Relaxed structures: P63/mmc SrIn2P2(0001) on P-3m1 BaMg2Sb2(0001)

4 cells of SrIn2P2(0001) on 3 of BaMg2Sb2(0001), with [2-1-10] along [1-100]; the film is strained by +0.7% and +0.7% in the plane and −0.4% along its normal. The learned potential PET-MAD placed the film on the substrate, for up to three pairs of terminations. DFT then relaxed up to 6 Å on each side of the interface, with the rest of the substrate held and the rest of the film rigid, and the same atoms of each slab alone.

The interface (9 Ba, 24 In, 18 Mg, 24 P, 18 Sb and 12 Sr atoms), relaxed in r2SCAN+rVV10:
105
Lattice="0 8.2721 0 -7.1638 -4.136 0 0 0 64" pbc="T T F"
Mg -4.78 -2.755 7.603
Mg -2.392 1.381 7.603
Mg -0.004 5.517 7.603
Sb -2.39 -1.378 8.136
Sb -4.778 2.758 8.136
Sb -0.002 2.758 8.136
Ba -7.162 -4.133 10.441
Ba -4.774 0.003 10.441
Ba -2.387 4.139 10.441
Sb -4.776 -2.757 12.623
Sb -2.388 1.379 12.623
Sb 0 5.515 12.623
Mg -2.388 -1.379 13.501
Mg -4.776 2.757 13.501
Mg 0 2.757 13.501
Mg -4.776 -2.757 15.519
Mg -2.388 1.379 15.519
Mg 0 5.515 15.519
Sb -2.388 -1.379 16.397
Sb -4.776 2.757 16.397
Sb 0 2.757 16.397
Ba -4.776 0 18.584
Ba 0 0 18.584
Ba -2.388 4.136 18.584
Sb -4.776 -2.757 20.772
Sb -2.388 1.379 20.772
Sb 0 5.515 20.772
Mg -2.388 -1.379 21.65
Mg -4.776 2.757 21.65
Mg 0 2.757 21.65
Mg -4.776 -2.757 23.668
Mg -2.388 1.379 23.668
Mg 0 5.515 23.668
Sb -2.388 -1.379 24.546
Sb -4.776 2.757 24.546
Sb 0 2.757 24.546
Ba -4.824 0.008 26.729
Ba -7.151 4.103 26.73
Ba -2.369 4.16 26.73
Sb -2.397 1.365 28.728
Sb -4.778 -2.75 28.873
Sb -0.006 5.514 29.396
Mg -2.502 -1.294 29.685
Mg -0.039 2.61 29.692
Mg -4.642 2.809 29.684
In -3.582 3.425 32.242
In -3.593 -0.634 32.266
In -0.058 1.383 32.25
In -0.011 5.537 32.302
P -5.963 -0.653 33.385
P -6.027 3.474 33.405
P -2.407 5.49 33.369
P -2.411 1.385 33.481
Sr -4.796 -2.738 35.307
Sr -1.226 -0.678 35.362
Sr -4.795 1.417 35.363
Sr -1.2 3.459 35.36
P -3.597 -0.662 37.288
P -0.015 1.406 37.288
P -3.597 3.474 37.288
P -0.015 5.542 37.288
In -5.986 -0.663 38.412
In -2.404 1.405 38.412
In -5.986 3.473 38.412
In -2.404 5.541 38.412
In -5.987 -0.661 41.193
In -2.406 1.407 41.193
In -5.987 3.475 41.193
In -2.406 5.543 41.193
P -3.599 -0.66 42.317
P -0.017 1.408 42.317
P -3.599 3.476 42.317
P -0.017 5.544 42.317
Sr -4.792 -2.726 44.253
Sr -1.21 -0.658 44.253
Sr -4.792 1.41 44.253
Sr -1.21 3.478 44.253
P -5.986 -0.66 46.191
P -2.404 1.409 46.191
P -5.986 3.477 46.191
P -2.404 5.545 46.191
In -3.598 -0.659 47.315
In -0.016 1.409 47.315
In -3.598 3.477 47.315
In -0.016 5.545 47.315
In -3.598 -0.66 50.096
In -0.016 1.408 50.096
In -3.598 3.476 50.096
In -0.016 5.544 50.096
P -5.985 -0.662 51.222
P -2.403 1.407 51.222
P -5.985 3.475 51.222
P -2.403 5.543 51.222
Sr -4.788 -2.73 53.188
Sr -1.206 -0.662 53.188
Sr -4.788 1.406 53.188
Sr -1.206 3.474 53.188
P -3.595 -0.663 55.108
P -0.013 1.406 55.108
P -3.595 3.473 55.108
P -0.013 5.542 55.108
In -5.984 -0.666 56.308
In -2.403 1.402 56.308
In -5.984 3.47 56.308
In -2.403 5.538 56.308

The strained slab of P63/mmc SrIn2P2(0001) alone (24 In, 24 P and 12 Sr atoms), relaxed in r2SCAN+rVV10:
60
Lattice="0 8.2721 0 -7.1638 -4.136 0 0 0 38.4" pbc="T T F"
In -3.438 -0.694 6.885
In -3.437 3.442 6.885
In -0.104 1.385 7.979
In -0.104 5.521 7.979
P -5.901 -0.681 8.443
P -5.901 3.455 8.443
P -2.467 1.367 8.613
P -2.467 5.503 8.613
Sr -4.754 1.385 10.509
Sr -4.754 5.521 10.509
Sr -1.285 -0.692 10.571
Sr -1.285 3.444 10.572
P -3.612 -0.682 12.479
P -0.03 1.386 12.479
P -3.612 3.454 12.479
P -0.03 5.522 12.479
In -6 -0.684 13.602
In -2.418 1.384 13.602
In -6 3.452 13.602
In -2.418 5.521 13.602
In -6.002 -0.682 16.383
In -2.42 1.387 16.383
In -6.002 3.455 16.383
In -2.42 5.523 16.383
P -3.614 -0.68 17.508
P -0.032 1.388 17.508
P -3.614 3.456 17.508
P -0.032 5.524 17.508
Sr -4.807 -2.746 19.443
Sr -1.225 -0.678 19.443
Sr -4.807 1.39 19.443
Sr -1.225 3.458 19.443
P -6.001 -0.68 21.382
P -2.419 1.388 21.382
P -6.001 3.456 21.382
P -2.419 5.524 21.382
In -3.613 -0.679 22.505
In -0.031 1.389 22.505
In -3.613 3.457 22.505
In -0.031 5.525 22.505
In -3.612 -0.681 25.287
In -0.031 1.388 25.287
In -3.612 3.456 25.287
In -0.031 5.524 25.287
P -5.999 -0.682 26.413
P -2.417 1.386 26.413
P -5.999 3.454 26.413
P -2.417 5.522 26.413
Sr -4.803 -2.75 28.378
Sr -1.221 -0.682 28.378
Sr -4.803 1.386 28.378
Sr -1.221 3.454 28.378
P -3.61 -0.683 30.298
P -0.028 1.385 30.298
P -3.61 3.453 30.298
P -0.028 5.521 30.298
In -5.999 -0.686 31.499
In -2.417 1.382 31.499
In -5.999 3.45 31.499
In -2.417 5.518 31.499
